Relaxed crystal structures

ErCoO3 (Pnma), relaxed in r2SCAN:
{"group": "Pnma", "cell": {"a": 5.413, "b": 7.293, "c": 5.064}, "sites": [["Er", "4c", 0.0758, 0.25, 0.5219], ["Co", "4a", 0, 0, 0], ["O", "4c", 0.4701, 0.25, 0.3957], ["O", "8d", 0.1975, 0.5516, 0.3097]]}
